Te4Sb3AsBr4 (Cm)

This crystal was built from TeAsI (P21/m; itself a constructed crystal) by replacing 75% of the As by Sb in an ordered pattern, then replacing I by Br.

Structure relaxed by rVV10 in our DFT code. Relaxed separately: the hybrid HSE06+D3(BJ) (VASP) and the machine-learned potential PET-MAD-S 1.6+D3(BJ).

Computing times, on virtual CPUs of a shared AMD EPYC server
Method | k-points | One run
rVV10 (our DFT code) | 4×4×4 | 83 s on 1 CPU
r2SCAN+D3(BJ) (VASP) | 4×4×4 | not given
SCAN+rVV10 (VASP) | 4×4×4 | not given
DSH (VASP) | 2×2×2 | not given
HSE06+D3(BJ) (VASP) | 2×2×2 | not given
HSE06+D3(BJ) (our DFT code) | 2×2×2 | 70 s on 1 CPU
PET-MAD-S 1.6+D3(BJ) | n/a | under 1 s on 1 CPU
One run is the wall time to compute the 12-atom cell from scratch, at fixed geometry with those k-points, plus any analysis of its bands, orbitals and charges, which differs between methods. One run of DSH (VASP) leaves out the run for its permittivity. Semilocal runs correct the energies, forces and stresses of HSE06+D3(BJ) (VASP) and HSE06+D3(BJ) (our DFT code) for a coarse k-mesh, and a single run's time leaves them out.

Spin-orbit coupling is left out of the properties listed below, though the crystal holds Sb and Te. The formation energy's elemental references include the Br2 molecule. HSE06+D3(BJ) (VASP): In tests on layered crystals, this functional made a layer's own lattice about 1% too small, and put the layers about 3% too close. The HSE06+D3(BJ) k-mesh is coarse, which can put its gap about 0.05 eV off. The geometry comes from the rVV10 functional, which tends to make lattice constants too large, by up to about 3%.

The crystal is monoclinic (Cm). Its primitive cell in extended XYZ format, in Å:
12
Lattice="-0.585 4.2161 6.477 -0.585 -4.2161 6.477 7.2913 -4.2161 0.531" pbc="T T T"
Sb 1.202 -1.082 6.627
Sb 1.787 -1.026 0.15
Sb 4.931 -7.378 6.923
As 5.127 -3.162 6.807
Te 6.171 -5.188 5.22
Te 6.171 -1.136 5.22
Te -0.073 -3.162 8.341
Te -0.218 1.054 8.248
Br 3.536 -1.082 8.579
Br 3.536 -5.242 8.579
Br 2.617 1.054 4.877
Br 2.525 -3.162 4.861

Band gap (eV): rVV10 gives 0.63, HSE06+D3(BJ) gives 1.02
Formation energy (eV/atom): rVV10 gives −0.449, HSE06+D3(BJ) gives −0.391, PET-MAD-S 1.6+D3(BJ) gives −0.441
Volume per atom (Å³): rVV10 gives 33.40, HSE06+D3(BJ) gives 30.43, PET-MAD-S 1.6+D3(BJ) gives 32.94
Bulk modulus (GPa): rVV10 gives 24, HSE06+D3(BJ) gives 25, PET-MAD-S 1.6+D3(BJ) gives 17

In rVV10 the gap is indirect; the valence edge is mainly Te p.

At 0 K, rVV10 finds no imaginary vibration at the zone centre.